Relaxed structures: P-6m2 WC(10-10) on Pnma GeSe(100)

10 cells of WC(10-10) on 5 of GeSe(100), with [1-210] along [011]; the film is strained by +3.4% and +1.7% in the plane and −1.5% along its normal. The learned potential PET-MAD placed the film on the substrate, for up to three pairs of terminations. DFT then relaxed up to 6 Å on each side of the interface, with the rest of the substrate held and the rest of the film rigid, and the same atoms of each slab alone.

The interface (50 C, 50 Ge, 50 Se and 50 W atoms), relaxed in r2SCAN+rVV10:
200
Lattice="3.7854 4.5711 0 -11.3563 9.1422 0 0 0 51.2" pbc="T T F"
Ge -0.952 2.819 6.612
Ge -8.523 7.391 6.612
Ge -4.738 7.391 6.612
Ge -0.952 7.391 6.612
Ge -8.523 11.962 6.612
Se -2.842 4.536 6.824
Se 0.943 4.536 6.824
Se -10.413 9.107 6.824
Se -6.628 9.107 6.824
Se -2.842 9.107 6.824
Se -0.948 2.262 9.085
Se -4.734 6.833 9.085
Se -0.948 6.833 9.085
Se -8.519 11.404 9.085
Se -4.734 11.404 9.085
Ge -2.842 5.123 9.301
Ge 0.944 5.123 9.301
Ge -10.412 9.694 9.301
Ge -6.627 9.694 9.301
Ge -2.842 9.694 9.301
Ge -4.732 4.04 12.128
Ge -0.946 4.04 12.128
Ge 2.839 4.04 12.128
Ge -8.517 8.611 12.128
Ge -4.732 8.611 12.128
Se -2.839 2.337 12.396
Se 0.946 2.337 12.396
Se -6.625 6.908 12.396
Se -2.839 6.908 12.396
Se -6.625 11.479 12.396
Se -4.732 4.623 14.625
Se -0.946 4.623 14.625
Se 2.839 4.623 14.625
Se -8.517 9.194 14.625
Se -4.732 9.194 14.625
Ge 0.946 1.754 14.892
Ge -6.625 6.325 14.892
Ge -2.839 6.325 14.892
Ge 0.946 6.325 14.892
Ge -6.625 10.896 14.892
Ge -0.946 2.817 17.58
Ge -8.517 7.388 17.58
Ge -4.732 7.388 17.58
Ge -0.946 7.388 17.58
Ge -8.517 11.959 17.58
Se -2.839 4.519 17.848
Se 0.946 4.519 17.848
Se -10.41 9.091 17.848
Se -6.625 9.091 17.848
Se -2.839 9.091 17.848
Se -0.946 2.234 20.077
Se -4.732 6.805 20.077
Se -0.946 6.805 20.077
Se -8.517 11.376 20.077
Se -4.732 11.376 20.077
Ge -2.839 5.102 20.344
Ge 0.946 5.103 20.344
Ge -10.41 9.674 20.344
Ge -6.625 9.674 20.344
Ge -2.839 9.674 20.344
Ge -4.732 4.04 23.032
Ge -0.946 4.04 23.032
Ge 2.839 4.04 23.032
Ge -8.517 8.611 23.032
Ge -4.732 8.611 23.032
Se -2.839 2.337 23.3
Se 0.946 2.337 23.3
Se -6.625 6.908 23.3
Se -2.839 6.908 23.3
Se -6.625 11.479 23.3
Se -4.732 4.623 25.529
Se -0.946 4.623 25.529
Se 2.839 4.623 25.529
Se -8.517 9.194 25.529
Se -4.732 9.194 25.529
Ge 0.946 1.754 25.797
Ge -6.625 6.325 25.797
Ge -2.839 6.325 25.797
Ge 0.946 6.325 25.797
Ge -6.625 10.896 25.797
Ge -8.52 7.856 27.974
Ge -0.97 7.884 28.038
Ge -8.521 12.436 27.996
Ge -4.766 7.738 28.265
Ge -0.941 3.169 28.524
Se -2.858 9.341 28.731
Se 1.031 4.741 28.834
Se -2.872 4.778 28.776
Se -10.4 9.236 28.794
Se -6.675 9.291 28.776
Se -4.375 7.087 30.854
Se -0.851 6.864 31.043
Se -0.682 2.833 31.171
Ge -4.498 4.732 32.016
Se -7.428 6.033 32.023
Se -7.593 9.848 32.022
Ge -1.74 4.854 32.133
Ge -5.346 8.867 32.084
Ge 1.262 6.163 32.164
Ge -10.642 8.954 32.364
C -2.72 2.618 33.933
C -0.873 4.905 33.944
C -7.616 10.366 33.93
C -0.415 0.733 34.016
C -4.987 4.489 33.961
C -7.29 6.287 33.959
C -9.618 8.135 33.963
C -5.366 8.581 34.003
C 1.447 3.041 34.127
C -3.115 6.763 34.081
W 1.247 5.117 34.648
W -0.65 2.834 34.666
W -2.928 4.69 34.698
W -5.157 6.521 34.7
W -1.048 6.975 34.672
W -7.484 8.361 34.666
W -3.28 8.785 34.697
W -9.757 10.191 34.695
W -5.575 10.662 34.696
W -7.86 12.461 34.711
C -1.789 3.763 36.332
C 0.097 6.045 36.322
C -6.336 7.431 36.329
C -2.159 7.889 36.344
C -8.59 9.251 36.343
C -4.436 9.716 36.343
C -6.709 11.53 36.349
C 0.46 1.937 36.367
C 2.364 4.228 36.37
C -4.059 5.599 36.356
W -1.607 1.707 37.158
W -3.871 3.535 37.159
W 0.284 3.997 37.16
W -6.142 5.374 37.165
W -1.977 5.827 37.161
W -8.413 7.198 37.159
W -4.249 7.658 37.163
W -10.691 9.022 37.177
W -6.523 9.479 37.159
W -8.796 11.305 37.177
C -0.464 0.798 38.83
C -2.736 2.626 38.83
C 1.428 3.083 38.83
C -5.007 4.455 38.83
C -0.843 4.912 38.83
C -7.278 6.283 38.83
C -3.114 6.74 38.83
C -9.549 8.112 38.83
C -5.385 8.569 38.83
C -7.657 10.397 38.83
W -0.657 2.855 39.65
W -2.928 4.683 39.65
W 1.236 5.141 39.65
W -5.2 6.512 39.65
W -1.036 6.969 39.65
W -7.471 8.34 39.65
W -3.307 8.797 39.65
W -9.742 10.169 39.65
W -5.578 10.626 39.65
W -7.849 12.454 39.65
C 0.479 1.941 41.304
C -1.793 3.77 41.304
C 2.372 4.227 41.304
C -4.064 5.598 41.304
C 0.1 6.055 41.304
C -6.335 7.426 41.304
C -2.171 7.884 41.304
C -8.606 9.255 41.304
C -4.442 9.712 41.304
C -6.714 11.54 41.304
W -1.604 1.713 42.145
W -3.875 3.541 42.145
W 0.289 3.998 42.145
W -6.146 5.37 42.145
W -1.982 5.827 42.145
W -8.418 7.198 42.145
W -4.253 7.655 42.145
W -10.689 9.026 42.145
W -6.525 9.484 42.145
W -8.796 11.312 42.145
C -0.47 0.797 43.847
C -2.741 2.625 43.847
C 1.423 3.082 43.847
C -5.012 4.454 43.847
C -0.848 4.911 43.847
C -7.284 6.282 43.847
C -3.12 6.739 43.847
C -9.555 8.111 43.847
C -5.391 8.568 43.847
C -7.662 10.396 43.847
W -0.659 2.853 44.517
W -2.93 4.681 44.517
W 1.234 5.138 44.517
W -5.201 6.51 44.517
W -1.037 6.967 44.517
W -7.473 8.338 44.517
W -3.309 8.795 44.517
W -9.744 10.167 44.517
W -5.58 10.624 44.517
W -7.851 12.452 44.517

The strained slab of P-6m2 WC(10-10) alone (50 C and 50 W atoms), relaxed in r2SCAN+rVV10:
100
Lattice="3.7854 4.5711 0 -11.3563 9.1422 0 0 0 24" pbc="T T F"
C -0.47 0.826 6.794
C -2.741 2.654 6.794
C 1.423 3.111 6.794
C -5.012 4.482 6.794
C -0.848 4.939 6.794
C -7.284 6.311 6.794
C -3.12 6.768 6.794
C -9.555 8.139 6.794
C -5.391 8.596 6.794
C -7.662 10.425 6.794
W -0.659 2.882 7.359
W -2.931 4.711 7.359
W 1.233 5.168 7.359
W -5.202 6.539 7.359
W -1.038 6.997 7.359
W -7.473 8.368 7.359
W -3.309 8.825 7.359
W -9.744 10.196 7.359
W -5.58 10.653 7.359
W -7.852 12.482 7.359
C 0.476 1.968 9.058
C -1.795 3.796 9.058
C 2.369 4.253 9.058
C -4.066 5.624 9.058
C 0.098 6.082 9.058
C -6.338 7.453 9.058
C -2.174 7.91 9.058
C -8.609 9.281 9.058
C -4.445 9.738 9.058
C -6.716 11.567 9.058
W -1.606 1.739 9.864
W -3.877 3.568 9.864
W 0.287 4.025 9.864
W -6.148 5.396 9.864
W -1.984 5.853 9.864
W -8.419 7.225 9.864
W -4.256 7.682 9.864
W -10.691 9.053 9.864
W -6.527 9.51 9.864
W -8.798 11.339 9.864
C -0.469 0.825 11.53
C -2.74 2.654 11.53
C 1.424 3.111 11.53
C -5.011 4.482 11.53
C -0.847 4.939 11.53
C -7.282 6.31 11.53
C -3.119 6.768 11.53
C -9.554 8.139 11.53
C -5.39 8.596 11.53
C -7.661 10.424 11.53
W -0.662 2.882 12.35
W -2.933 4.711 12.35
W 1.231 5.168 12.35
W -5.204 6.539 12.35
W -1.04 6.996 12.35
W -7.475 8.367 12.35
W -3.311 8.825 12.35
W -9.746 10.196 12.35
W -5.583 10.653 12.35
W -7.854 12.482 12.35
C 0.474 1.968 14.005
C -1.797 3.797 14.005
C 2.367 4.254 14.005
C -4.068 5.625 14.005
C 0.096 6.082 14.005
C -6.339 7.454 14.005
C -2.175 7.911 14.005
C -8.611 9.282 14.005
C -4.447 9.739 14.005
C -6.718 11.568 14.005
W -1.608 1.74 14.845
W -3.879 3.568 14.845
W 0.285 4.026 14.845
W -6.151 5.397 14.845
W -1.987 5.854 14.845
W -8.422 7.225 14.845
W -4.258 7.682 14.845
W -10.693 9.054 14.845
W -6.529 9.511 14.845
W -8.8 11.339 14.845
C -0.474 0.824 16.548
C -2.745 2.652 16.548
C 1.419 3.11 16.548
C -5.017 4.481 16.548
C -0.853 4.938 16.548
C -7.288 6.309 16.548
C -3.124 6.766 16.548
C -9.559 8.138 16.548
C -5.395 8.595 16.548
C -7.666 10.423 16.548
W -0.663 2.88 17.217
W -2.934 4.708 17.217
W 1.23 5.166 17.217
W -5.206 6.537 17.217
W -1.042 6.994 17.217
W -7.477 8.365 17.217
W -3.313 8.822 17.217
W -9.748 10.194 17.217
W -5.584 10.651 17.217
W -7.855 12.479 17.217
